Relaxed structures from a DFT study of cyclo[C(CH2CH3)(SiH3)CHCHCHCH] adsorbed on Si-terminated IrSi(011) (axes b < a < c)

They can include metastable forms and reference structures, such as a clean host or a free molecule. Learned potentials proposed many of the starting structures, and made any amorphous part.

A slab (C7H12Ir48Si49), relaxed in rev-vdW-DF2 with the first 48 atoms held:
116
Lattice="13.176 0 0 -5.5698 11.9409 0 0 0 25" pbc="T T F"
Si 6.923 2.416 6
Si -0.296 2.818 6
Si 2.237 5.401 6
Si 8.194 5.803 6
Si -2.449 8.386 6
Si 3.507 8.788 6
Si 6.04 11.371 6
Si -1.179 11.774 6
Ir 0.398 0.6 6.788
Ir 4.62 2.107 6.788
Ir 8.888 3.585 6.788
Ir -0.066 5.092 6.788
Ir 4.201 6.571 6.788
Ir 8.423 8.078 6.788
Ir -0.485 9.556 6.788
Ir 3.737 11.063 6.788
Ir 6.696 0.194 7.05
Ir 10.963 1.672 7.05
Ir 2.009 3.179 7.05
Ir 6.277 4.657 7.05
Ir -2.677 6.164 7.05
Ir 1.59 7.643 7.05
Ir 5.812 9.15 7.05
Ir -3.096 10.628 7.05
Si 2.703 0.961 7.837
Si 8.66 1.364 7.837
Si 11.193 3.947 7.837
Si 3.973 4.349 7.837
Si 6.506 6.932 7.837
Si -0.713 7.334 7.837
Si 1.82 9.917 7.837
Si 7.777 10.319 7.837
Si 12.434 0.724 8.916
Si 5.215 1.126 8.916
Si 7.747 3.709 8.916
Si 0.528 4.111 8.916
Si 3.061 6.694 8.916
Si 9.018 7.096 8.916
Si -1.625 9.68 8.916
Si 4.331 10.082 8.916
Ir 10.131 0.415 9.704
Ir 1.222 1.894 9.704
Ir 5.444 3.401 9.704
Ir 9.712 4.879 9.704
Ir 0.758 6.386 9.704
Ir 5.025 7.864 9.704
Ir -3.929 9.371 9.704
Ir 0.339 10.849 9.704
Ir 7.539 1.524 9.949
Ir -1.367 2.981 9.898
Ir 2.834 4.487 9.905
Ir 7.116 5.959 9.9
Ir -1.848 7.475 9.913
Ir 2.428 8.956 9.919
Ir 6.636 10.458 9.907
Ir -2.256 11.931 9.912
Si 3.504 2.27 10.734
Si 9.523 2.668 10.739
Si -1.19 5.264 10.735
Si 4.803 5.651 10.724
Si 7.318 8.237 10.729
Si -4.549 11.599 10.721
Si 0.137 8.619 10.75
Si 2.623 11.23 10.774
Si 0.107 2.109 11.856
Si 6.088 2.444 11.859
Si 8.617 5.041 11.908
Si 1.451 5.488 11.883
Si 3.892 8.118 11.89
Si -3.232 8.429 11.883
Si -0.769 11.071 11.889
Si 5.213 11.442 11.895
Ir 10.96 1.858 12.511
Ir 6.251 4.815 12.513
Ir 6.829 0.231 12.598
Ir 2.15 3.256 12.575
Ir -2.538 6.198 12.584
Ir 1.596 7.819 12.612
Ir 5.968 9.224 12.568
Ir -3.092 10.78 12.572
Ir 4.178 1.322 12.797
Ir 8.269 2.796 12.785
Ir -0.483 4.289 12.754
Ir 3.673 5.863 12.798
Ir 8.001 7.268 12.776
Ir -1.011 8.828 12.8
Ir 3.321 10.308 12.825
Ir 7.473 11.811 12.764
Si 1.841 1.031 13.401
Si 4.389 3.617 13.402
Si -0.297 6.576 13.406
Si 5.665 7.012 13.383
Si 8.212 9.562 13.395
Si 0.967 9.998 13.452
Si 9.161 0.642 13.64
Si 10.432 3.954 13.591
H 11.691 1.443 14.89
C 8.317 3.518 14.969
H 7.646 4.378 14.995
H 6.815 1.901 15.138
C 7.865 2.189 15.089
C 9.773 3.635 15.382
C 9 1.281 15.484
H -0.601 3.63 15.739
C 11.517 1.734 15.952
H 9.973 4.502 16.033
C 10.078 2.252 16.051
H 8.714 0.456 16.156
H 0.425 2.273 16.225
C -0.571 2.72 16.363
H 11.608 0.796 16.529
H -0.655 3.031 17.415
Si 9.595 2.459 17.899
H 8.151 2.827 17.987
H 9.817 1.161 18.607
H 10.397 3.533 18.555

A slab (C7H12Ir48Si49), relaxed in rev-vdW-DF2 with the first 48 atoms held:
116
Lattice="13.176 0 0 -5.5698 11.9409 0 0 0 25" pbc="T T F"
Si 6.923 2.416 6
Si -0.296 2.818 6
Si 2.237 5.401 6
Si 8.194 5.803 6
Si -2.449 8.386 6
Si 3.507 8.788 6
Si 6.04 11.371 6
Si -1.179 11.774 6
Ir 0.398 0.6 6.788
Ir 4.62 2.107 6.788
Ir 8.888 3.585 6.788
Ir -0.066 5.092 6.788
Ir 4.201 6.571 6.788
Ir 8.423 8.078 6.788
Ir -0.485 9.556 6.788
Ir 3.737 11.063 6.788
Ir 6.696 0.194 7.05
Ir 10.963 1.672 7.05
Ir 2.009 3.179 7.05
Ir 6.277 4.657 7.05
Ir -2.677 6.164 7.05
Ir 1.59 7.643 7.05
Ir 5.812 9.15 7.05
Ir -3.096 10.628 7.05
Si 2.703 0.961 7.837
Si 8.66 1.364 7.837
Si 11.193 3.947 7.837
Si 3.973 4.349 7.837
Si 6.506 6.932 7.837
Si -0.713 7.334 7.837
Si 1.82 9.917 7.837
Si 7.777 10.319 7.837
Si 12.434 0.724 8.916
Si 5.215 1.126 8.916
Si 7.747 3.709 8.916
Si 0.528 4.111 8.916
Si 3.061 6.694 8.916
Si 9.018 7.096 8.916
Si -1.625 9.68 8.916
Si 4.331 10.082 8.916
Ir 10.131 0.415 9.704
Ir 1.222 1.894 9.704
Ir 5.444 3.401 9.704
Ir 9.712 4.879 9.704
Ir 0.758 6.386 9.704
Ir 5.025 7.864 9.704
Ir -3.929 9.371 9.704
Ir 0.339 10.849 9.704
Ir 7.526 1.515 9.904
Ir -1.374 2.978 9.913
Ir 2.836 4.493 9.912
Ir 7.113 5.957 9.906
Ir -1.841 7.479 9.919
Ir 6.637 10.461 9.9
Ir -2.258 11.927 9.907
Ir 2.439 8.971 9.951
Si 3.504 2.274 10.72
Si 9.523 2.639 10.734
Si 4.821 5.628 10.735
Si 7.335 8.234 10.725
Si 2.635 11.253 10.744
Si -4.559 11.606 10.73
Si -1.178 5.261 10.751
Si 0.137 8.618 10.773
Si 0.075 2.128 11.883
Si 6.11 2.483 11.856
Si 8.605 5.129 11.883
Si 1.428 5.476 11.889
Si 3.887 8.045 11.86
Si -3.219 8.453 11.89
Si -0.762 11.055 11.898
Si 5.173 11.435 11.907
Ir 6.865 0.274 12.524
Ir 5.967 9.194 12.514
Ir 10.937 1.814 12.587
Ir 2.146 3.248 12.573
Ir 6.288 4.817 12.576
Ir -2.52 6.245 12.613
Ir 1.568 7.78 12.595
Ir -3.093 10.8 12.57
Ir 8.337 2.868 12.748
Ir 4.184 1.317 12.762
Ir -0.503 4.309 12.801
Ir 3.677 5.839 12.797
Ir 8.006 7.3 12.798
Ir -0.993 8.859 12.826
Ir 3.286 10.171 12.786
Ir 7.45 11.816 12.777
Si 1.833 1.036 13.395
Si 4.402 3.598 13.402
Si 10.329 4.004 13.407
Si 5.669 7 13.401
Si 8.206 9.591 13.384
Si -0.278 6.596 13.452
Si 8.994 0.681 13.595
Si 0.956 10.064 13.637
H 6.464 1.014 14.867
H 4.989 10.281 14.998
C 3.925 10.523 14.972
H 3.098 8.475 15.131
C 2.913 9.549 15.087
C 3.407 11.886 15.388
C 1.608 10.185 15.482
C 6.547 0.745 15.945
H -0.833 11.473 15.888
H 9.671 0.498 16.043
H 0.984 9.569 16.149
C 2.022 11.571 16.052
H 4.466 1.232 16.31
C 5.153 0.384 16.45
H 6.921 1.656 16.448
H 5.145 0.12 17.518
Si 2.461 11.27 17.898
H 3.591 10.297 17.976
H 8.454 0.626 18.509
H 1.302 10.712 18.656
